Relaxed surfaces of VNb7O20 (Immm)

Miller indices refer to the conventional cell with roughly a = 20.4 Å, b = 20.3 Å, c = 3.8 Å. A slab's termination, or an adsorbate's site, needn't be the most stable one. Unless it was free, the lattice is the bulk crystal's, which may come from another functional.

A (110) slab (14 Nb, 40 O and 2 V atoms), relaxed in r2SCAN:
56
Lattice="3.7873 0 0 1.8937 14.3642 0 0 0 27.3974" pbc="T T F"
O 3.787 2.105 7.377
O 1.894 12.278 7.363
O 1.894 4.132 7.458
O 3.787 6.426 7.517
O 3.787 10.126 7.543
O 1.894 0.052 7.637
O 1.894 8.052 7.635
Nb 1.894 2.036 7.891
Nb 3.787 12.548 7.874
Nb 1.894 5.898 7.953
V 3.787 8.553 7.994
O 1.894 2.147 9.642
O 3.787 8.519 9.632
O 3.787 12.383 9.625
O 1.894 5.865 9.725
O 1.894 0.057 11.564
O 3.787 2.134 11.607
O 1.894 8.118 11.609
O 1.894 12.327 11.598
O 3.787 6.351 11.677
O 3.787 10.426 11.695
Nb 1.894 1.936 11.813
O 1.894 4.039 11.786
Nb 1.894 5.809 11.822
Nb 3.787 8.657 11.792
Nb 3.787 12.54 11.779
O 1.894 1.947 13.712
O 1.894 6.026 13.725
O 3.787 8.468 13.672
O 3.787 12.547 13.686
Nb 1.894 1.954 15.618
Nb 1.894 5.837 15.605
Nb 3.787 8.684 15.576
O 3.787 10.454 15.612
Nb 3.787 12.558 15.585
O 1.894 4.067 15.702
O 1.894 8.143 15.72
O 1.894 0.072 15.833
O 3.787 2.166 15.799
O 3.787 6.375 15.788
O 1.894 12.36 15.791
O 3.787 8.628 17.673
O 1.894 2.111 17.773
O 1.894 5.975 17.765
O 3.787 12.346 17.756
V 1.894 5.94 19.403
Nb 3.787 8.596 19.445
Nb 1.894 1.946 19.523
Nb 3.787 12.458 19.506
O 1.894 0.077 19.76
O 3.787 6.442 19.762
O 1.894 4.367 19.854
O 1.894 8.068 19.88
O 3.787 10.362 19.939
O 3.787 2.215 20.034
O 1.894 12.389 20.02

A (101) slab (42 Nb, 120 O and 6 V atoms), relaxed in r2SCAN with the first 60 atoms held:
168
Lattice="14.4885 0 0 -0.3117 14.4851 0 0 0 25.9504" pbc="T T F"
O 1.308 2.822 11.113
O 5.427 7.03 11.113
O 7.265 8.908 11.113
O 11.383 13.116 11.113
V 7.761 6.584 11.482
O 5.503 2.848 11.668
O 7.543 4.98 11.662
O 9.36 6.837 11.662
O 11.448 8.922 11.668
O 1.034 13.168 11.657
Nb 7.76 2.71 11.986
Nb 11.635 6.668 11.986
O 7.636 0.858 12.21
O 9.503 2.942 12.187
O 11.44 4.921 12.187
O 13.484 6.832 12.21
O 1.038 9.009 12.199
O 5.193 13.254 12.199
Nb 11.597 2.829 12.48
Nb 0.929 6.717 12.482
Nb 7.481 13.412 12.482
O 11.489 0.944 12.711
O 13.48 2.978 12.711
O 1.021 4.973 12.722
O 2.978 6.984 12.72
O 5.125 9.165 12.722
O 7.258 11.358 12.72
O 9.227 13.357 12.722
Nb 0.862 2.862 12.975
Nb 4.752 6.836 12.975
Nb 7.444 9.587 12.975
Nb 11.334 13.561 12.975
O 1.019 0.994 13.239
O 2.97 3.066 13.229
O 4.938 5.065 13.23
O 7.072 7.259 13.229
O 9.219 9.439 13.23
O 11.176 11.45 13.229
O 13.205 13.445 13.239
Nb 4.716 3.011 13.468
Nb 11.268 9.706 13.468
Nb 0.599 13.594 13.47
O 4.872 1.08 13.74
O 13.202 9.591 13.74
O 7.004 3.169 13.752
O 11.159 7.414 13.752
O 0.757 11.502 13.763
O 2.694 13.481 13.763
Nb 0.562 9.755 13.965
Nb 4.436 13.713 13.965
O 11.163 3.255 14.293
O 0.749 7.501 14.283
O 2.837 9.586 14.289
O 4.654 11.443 14.289
O 6.694 13.575 14.283
V 4.435 9.839 14.469
O 0.813 3.307 14.837
O 4.932 7.515 14.837
O 6.77 9.393 14.837
O 10.888 13.601 14.837
O 8.792 5.523 7.159
O 1.711 2.473 7.388
O 6.062 6.251 7.479
O 8.054 8.244 7.467
V 7.752 6.557 7.776
O 1.422 12.844 7.82
O 9.795 2.547 7.896
O 6.318 2.617 7.937
O 8.071 0.155 7.969
O 11.759 4.603 7.99
O 14.125 6.423 7.962
O 11.646 8.124 7.954
Nb 8.07 1.981 8.27
Nb 12.313 6.342 8.272
O 3.409 6.536 8.64
O 1.417 8.47 8.551
O 7.687 10.878 8.617
O 5.81 12.827 8.567
Nb 11.798 2.535 8.69
O 13.639 2.605 8.662
O 9.682 12.82 8.653
O 11.715 0.554 8.793
Nb 1.456 6.399 8.803
Nb 7.8 12.828 8.763
Nb 1.176 2.452 9.014
O 1.365 4.626 9.005
Nb 5.164 6.433 9.204
O 5.658 8.627 9.186
Nb 7.835 9.134 9.198
O 11.597 10.97 9.226
O 13.409 13.027 9.162
Nb 11.598 13.177 9.315
O 1.193 0.591 9.428
O 3.481 2.555 9.386
Nb 0.986 13.163 9.435
O 5.34 4.672 9.614
O 7.608 6.727 9.562
O 9.597 9.026 9.629
Nb 11.692 9.234 9.626
Nb 5.192 2.568 9.663
O 13.566 9.08 9.939
O 1.081 11.07 9.903
O 3.13 13.135 9.893
O 5.455 0.659 9.953
O 7.779 2.456 10.027
O 11.873 6.687 10.024
Nb 1.016 9.32 10.147
Nb 4.863 13.242 10.158
O 11.476 2.876 10.391
O 1.18 6.942 10.549
O 3.288 9.124 10.539
O 5.141 11.004 10.546
O 7.457 13.127 10.525
V 4.906 9.376 10.715
V 7.291 7.047 15.236
O 4.74 3.296 15.426
O 7.056 5.419 15.405
O 8.908 7.299 15.412
O 11.016 9.481 15.402
O 0.721 13.547 15.559
Nb 7.334 3.181 15.792
Nb 11.18 7.103 15.803
O 0.324 9.736 15.926
O 4.417 13.967 15.923
O 7.054 1.279 15.998
O 11.116 5.353 16.048
O 13.119 7.343 16.011
O 9.067 3.288 16.057
Nb 0.505 7.189 16.324
O 2.6 7.397 16.321
O 6.857 11.751 16.336
Nb 7.004 13.855 16.288
O 4.588 9.696 16.389
O 11.316 1.347 16.522
Nb 11.211 3.26 16.515
Nb 0.598 3.246 16.636
O 8.716 13.868 16.565
O 0.6 5.453 16.724
Nb 7.033 9.99 16.747
O 13.276 3.396 16.788
Nb 4.362 7.289 16.752
O 6.538 7.796 16.764
O 10.831 11.798 16.946
Nb 11.02 13.971 16.937
Nb 10.74 10.024 17.148
O 0.793 1.384 17.157
Nb 4.396 3.595 17.188
O 2.515 3.603 17.298
O 4.51 5.545 17.333
O 8.788 9.887 17.31
O 13.046 13.818 17.289
Nb 0.399 13.888 17.26
O 6.387 3.596 17.384
O 10.779 7.953 17.399
Nb -0.116 10.081 17.679
Nb 4.127 14.442 17.68
O 4.438 1.783 17.981
O 0.55 8.299 17.997
O 12.56 10 17.988
O 0.438 11.82 17.96
O 5.878 13.806 18.013
O 10.774 3.579 18.13
O 2.402 13.876 18.054
V 4.445 9.866 18.175
O 4.143 8.179 18.483
O 6.135 10.172 18.471
O 10.486 13.95 18.563
O 3.404 10.9 18.791
